Relaxed crystal structures

Rb4SnO3 (Pbca), relaxed in HSEsol:
{"group": "Pbca", "cell": {"a": 6.64, "b": 11.637, "c": 19.667}, "sites": [["Rb", "8c", 0.035, 0.1084, 0.2053], ["Rb", "8c", 0.1234, 0.677, 0.6574], ["Rb", "8c", 0.2275, 0.1891, 0.4438], ["Rb", "8c", 0.2403, 0.0567, 0.0371], ["Sn", "8c", 0.107, 0.5671, 0.8535], ["O", "8c", 0.0344, 0.5878, 0.1552], ["O", "8c", 0.0426, 0.142, 0.5681], ["O", "8c", 0.1332, 0.0211, 0.9004]]}

SrSn3O4 (P-62c), relaxed in HSEsol:
{"group": "P-62c", "cell": {"a": 7.385, "c": 5.907}, "sites": [["Sr", "2c", "1/3", "2/3", 0.25], ["Sn", "6h", 0.3406, 0.1639, 0.25], ["O", "2d", "2/3", "1/3", 0.25], ["O", "6g", 0.3892, 0, 0]]}

SnNbO4 (Cm), relaxed in HSEsol:
{"group": "Cm", "cell": {"a": 13.062, "b": 3.806, "c": 6.203, "beta": 92.65}, "sites": [["Sn", "2a", 0, 0, 0], ["Sn", "2a", 0.4274, 0, 0.5104], ["Nb", "2a", 0.1416, 0, 0.497], ["Nb", "2a", 0.2824, 0, 0.966], ["O", "2a", 0.1378, 0, 0.8216], ["O", "2a", 0.1903, 0, 0.2205], ["O", "2a", 0.281, 0, 0.6081], ["O", "2a", 0.3813, 0, 0.2061], ["O", "2a", 0.4415, 0, 0.8352], ["O", "2a", 0.5989, 0, 0.4793], ["O", "2a", 0.7977, 0, 0.9303], ["O", "2a", 0.9781, 0, 0.5153]]}

K2Sn2O3 (I213), relaxed in HSEsol:
{"group": "I2_13", "cell": {"a": 8.288}, "sites": [["K", "8a", 0.0088, 0.0088, 0.0088], ["Sn", "8a", 0.2448, 0.2448, 0.2448], ["O", "12b", 0.2673, 0, 0.25]]}

SnMoO4 (I41md), relaxed in HSEsol:
{"group": "I4_1md", "cell": {"a": 6.582, "c": 6.343}, "sites": [["Sn", "4a", 0, 0, 0], ["Mo", "4a", 0, 0, 0.4994], ["O", "8b", 0, 0.1933, 0.2517], ["O", "8b", 0, 0.1994, 0.7472]]}

Bi2MgSnO6 (R3), relaxed in HSEsol:
{"group": "R3", "cell": {"a": 5.654, "c": 14.114}, "sites": [["Bi", "3a", 0, 0, 0], ["Bi", "3a", 0, 0, 0.5002], ["Mg", "3a", 0, 0, 0.2181], ["Sn", "3a", 0, 0, 0.7146], ["O", "9b", 0.1045, 0.3632, 0.2808], ["O", "9b", 0.1064, 0.7514, 0.7804]]}

NaSrSnNbO6 (F-43m), relaxed in HSEsol:
{"group": "F-43m", "cell": {"a": 7.939}, "sites": [["Na", "4a", 0, 0, 0], ["Sr", "4b", 0.5, 0.5, 0.5], ["Sn", "4c", 0.25, 0.25, 0.25], ["Nb", "4d", 0.75, 0.75, 0.75], ["O", "24g", 0.5042, 0.25, 0.25]]}

CdSnTeO6 (P312), relaxed in HSEsol:
{"group": "P312", "cell": {"a": 5.236, "c": 4.768}, "sites": [["Cd", "1a", 0, 0, 0], ["Sn", "1d", "1/3", "2/3", 0.5], ["Te", "1f", "2/3", "1/3", 0.5], ["O", "6l", 0.3734, 0.0186, 0.7227]]}

Li2SnTeO6 (Pnn2), relaxed in HSEsol:
{"group": "Pnn2", "cell": {"a": 4.879, "b": 5.166, "c": 8.46}, "sites": [["Li", "2a", 0, 0, 0], ["Li", "2b", 0, 0.5, 0.3804], ["Sn", "2a", 0, 0, 0.5923], ["Te", "2b", 0, 0.5, 0.7832], ["O", "4c", 0.207, 0.1889, 0.7759], ["O", "4c", 0.2059, 0.6615, 0.6151], ["O", "4c", 0.2661, 0.1586, 0.4356]]}

NaScSnO4 (Pmc21), relaxed in HSEsol:
{"group": "Pmc2_1", "cell": {"a": 3.116, "b": 11.092, "c": 9.417}, "sites": [["Na", "2a", 0, 0.1072, 0], ["Na", "2b", 0.5, 0.3959, 0.4872], ["Sc", "2a", 0, 0.1376, 0.677], ["Sc", "2a", 0, 0.3537, 0.1692], ["Sn", "2b", 0.5, 0.1415, 0.3318], ["Sn", "2b", 0.5, 0.3654, 0.8097], ["O", "2a", 0, 0.0309, 0.2756], ["O", "2a", 0, 0.261, 0.3713], ["O", "2a", 0, 0.3313, 0.6687], ["O", "2a", 0, 0.3999, 0.951], ["O", "2b", 0.5, 0.0903, 0.5392], ["O", "2b", 0.5, 0.1821, 0.8189], ["O", "2b", 0.5, 0.229, 0.1386], ["O", "2b", 0.5, 0.4621, 0.2379]]}

Rb2SnO2 (P212121), relaxed in HSEsol:
{"group": "P2_12_12_1", "cell": {"a": 5.714, "b": 7.434, "c": 11.174}, "sites": [["Rb", "4a", -0.008, 0.1083, 0.4174], ["Rb", "4a", -0.0029, 0.647, 0.7594], ["Sn", "4a", -0.0057, 0.6099, 0.4425], ["O", "4a", -0.0164, 0.4168, 0.5649], ["O", "4a", 0.1534, 0.8029, 0.5465]]}

Na4SnO3 (Cc), relaxed in HSEsol:
{"group": "Cc", "cell": {"a": 5.749, "b": 16.574, "c": 5.814, "beta": 110.14}, "sites": [["Na", "4a", 0, 0.0333, 0], ["Na", "4a", 0.0161, 0.4569, 0.0332], ["Na", "4a", 0.0174, 0.247, 0.0018], ["Na", "4a", 0.4664, 0.3593, 0.0603], ["Sn", "4a", 0.0211, 0.3577, 0.5032], ["O", "4a", 0.2195, 0.339, 0.2826], ["O", "4a", 0.2534, 0.434, 0.7396], ["O", "4a", 0.277, 0.0627, 0.7914]]}

Rb2SnO3 (Cmcm), relaxed in HSEsol:
{"group": "Cmcm", "cell": {"a": 10.563, "b": 7.376, "c": 5.717}, "sites": [["Rb", "8g", 0.1609, 0.1412, 0.25], ["Sn", "4c", 0, 0.5868, 0.25], ["O", "4c", 0, 0.8468, 0.25], ["O", "8e", 0.375, 0, 0]]}

Sn2MoO6 (P42/mnm), relaxed in HSEsol:
{"group": "P4_2/mnm", "cell": {"a": 4.677, "c": 9.525}, "sites": [["Mo", "2a", 0, 0, 0], ["Sn", "4e", 0, 0, 0.333], ["O", "4f", 0.2997, 0.2997, 0], ["O", "8j", 0.3067, 0.3067, 0.3354]]}
